Relaxed structures from a DFT study of the aqueous cleavage of the Sn-O bond of Sn(OH)3-OSn(OH)2CH3 (a cluster model of a tin-oxo resist) by H3PO4; 3 further explicit waters

They can include metastable forms and fragments. Learned potentials proposed many of the starting structures.

The reactants' complex (1 C, 17 H, 13 O, 1 P and 2 Sn atoms, singlet), relaxed in B3LYP-D4 in a continuum of water:
34
pbc="F F F"
C 1.803 0.359 3.106
Sn 0.39 -0.257 1.657
O -1.327 -1.282 1.708
O -0.935 1.525 1.999
O 0.414 0.32 -0.321
Sn -0.549 -0.792 -1.984
O 0.822 -2.192 -1.53
O -2.246 -0.689 -0.905
O -0.054 0.81 -3.093
O -1.73 2.844 -2.631
P -2.103 2.979 -1.081
O -2.786 4.286 -0.874
O -3.161 1.817 -0.781
O -0.839 2.702 -0.27
O 4.037 -2.051 1.422
O 1.422 -2.072 0.996
O -1.375 -1.663 -3.605
H 2.619 -0.373 3.113
H 2.153 1.354 2.804
H 1.282 0.4 4.071
H -1.177 -2.239 1.779
H -0.994 2.088 1.149
H 0.652 -3.023 -2.005
H -2.804 0.879 -0.822
H 0.787 1.195 -2.794
H 4.511 -2.713 0.894
H 0.053 1.251 -0.398
H -1.848 1.281 2.229
H 1.255 -2.252 0.018
H 4.433 -1.202 1.165
H -1.108 2.087 -2.841
H 2.416 -2.061 1.135
H -2.055 -0.919 0.036
H -1.956 -2.396 -3.346

The products' complex (1 C, 17 H, 13 O, 1 P and 2 Sn atoms, singlet), relaxed in B3LYP-D4 in a continuum of water:
34
pbc="F F F"
C 0.276 -0.745 4.568
Sn 0.107 -0.269 2.513
O -1.906 -1.08 2.084
O -0.626 1.505 1.892
O 0.837 -1.428 1.057
Sn -1.101 -0.874 -1.805
O 0.416 -1.223 -3.377
O -2.513 -0.586 -0.341
O -2.331 -0.831 -3.364
O 1.722 2.28 -2.287
P 1.093 1.59 -1.106
O 1.975 0.586 -0.38
O 0.645 2.725 -0.072
O -0.275 0.929 -1.525
O 2.088 0.818 2.251
O 1.29 0.916 -4.537
O -0.454 -2.568 -1.011
H -0.568 -1.392 4.837
H 1.235 -1.258 4.716
H 0.244 0.199 5.127
H -2.01 -2.032 2.253
H -1.58 1.472 1.711
H 1.203 -1.685 -3.042
H -2.909 0.3 -0.377
H -3.243 -0.678 -3.064
H 2.217 0.876 1.254
H 1.324 -0.839 0.427
H 0.154 2.324 0.71
H 0.749 -0.388 -3.863
H 2.103 1.73 2.589
H 0.592 1.355 -5.046
H 1.455 1.501 -3.743
H -2.174 -0.915 1.098
H -0.034 -2.316 -0.147

An intermediate (1 C, 17 H, 13 O, 1 P and 2 Sn atoms, singlet), relaxed in B3LYP-D4 in a continuum of water:
34
pbc="F F F"
C 1.261 -0.176 3.724
Sn 0.107 -0.562 1.997
O -1.749 -1.289 1.77
O -0.815 1.434 1.788
O 0.752 -0.209 0.102
Sn 0.028 -0.974 -1.777
O 1.919 -0.981 -2.498
O -1.992 -0.773 -0.845
O -0.827 -1.732 -3.443
O -1.888 2.936 -2.751
P -0.907 2.254 -1.666
O 0.176 3.228 -1.281
O -1.847 1.829 -0.541
O -0.318 0.997 -2.373
O 2.199 1.939 -0.119
O 0.749 -2.657 1.59
O 0.139 -2.823 -0.874
H 2.087 0.477 3.416
H 0.609 0.323 4.452
H 1.629 -1.139 4.1
H -1.799 -2.226 2.022
H -1.242 1.619 0.875
H 2.52 -0.5 -1.91
H -2.131 0.216 -0.728
H -1.115 -1.017 -4.031
H 2.92 1.824 -0.756
H 1.349 0.609 0.014
H -1.468 1.669 2.469
H 0.537 -2.834 0.592
H 1.516 2.5 -0.585
H -1.42 3.344 -3.499
H 1.699 -2.821 1.717
H -2.026 -1.121 0.09
H -0.65 -3.363 -1.04

An intermediate (1 C, 17 H, 13 O, 1 P and 2 Sn atoms, singlet), relaxed in B3LYP-D4 in a continuum of water:
34
pbc="F F F"
C 1.237 -0.239 3.691
Sn 0.169 -0.61 1.903
O -1.703 -1.368 1.78
O -0.856 1.397 1.843
O 0.756 -0.179 0.072
Sn 0.095 -0.975 -1.691
O 1.947 -0.894 -2.522
O -2.001 -0.853 -0.804
O -0.779 -1.689 -3.374
O -1.853 3.058 -2.694
P -0.994 2.218 -1.652
O 0.14 3.21 -1.212
O -1.926 1.847 -0.53
O -0.377 1.014 -2.365
O 2.137 2.017 -0.156
O 0.817 -2.74 1.564
O 0.229 -2.888 -0.908
H 1.736 -1.169 3.987
H 1.966 0.555 3.479
H 0.513 0.086 4.449
H -1.725 -2.307 2.026
H -1.292 1.595 0.958
H 2.577 -0.512 -1.891
H -2.199 0.115 -0.709
H -1.076 -0.955 -3.933
H 2.856 1.876 -0.79
H 1.681 1.122 -0.056
H -1.523 1.558 2.53
H 0.614 -2.92 0.567
H 0.979 2.768 -0.804
H -1.362 3.381 -3.469
H 1.766 -2.897 1.697
H -2.011 -1.181 0.142
H -0.537 -3.44 -1.127

An intermediate (1 C, 17 H, 13 O, 1 P and 2 Sn atoms, singlet), relaxed in B3LYP-D4 in a continuum of water:
34
pbc="F F F"
C 1.754 3.482 1.662
Sn 1.405 1.797 0.42
O 2.398 0.457 1.993
O 2.625 0.77 -0.819
O -0.074 0.366 0.759
Sn -0.141 -1.755 0.344
O -0.31 -3.615 -0.393
O 1.462 -1.916 1.589
O -1.619 -1.944 1.726
O -2.999 -0.54 -3.224
P -1.753 -0.195 -2.487
O -1.744 -1.074 -1.088
O -0.409 -0.479 -3.106
O -1.847 1.305 -1.998
O 0.259 2.499 -1.147
O -3.832 -1.385 0.334
O 1.166 -1.375 -1.317
H 1.108 3.372 2.543
H 1.498 4.381 1.088
H 2.813 3.472 1.948
H 3.368 0.499 1.977
H 2.668 1.202 -1.688
H -0.921 -4.138 0.15
H 2.142 -0.519 1.879
H -1.477 -1.341 2.474
H -0.987 1.742 -1.652
H -2.668 -1.175 -0.641
H 0.612 -1.047 -2.115
H -4.352 -2.175 0.121
H 0.072 3.448 -1.07
H -3.187 -1.665 1.037
H -0.947 0.751 0.563
H 2.098 -2.579 1.276
H 1.819 -0.628 -1.139
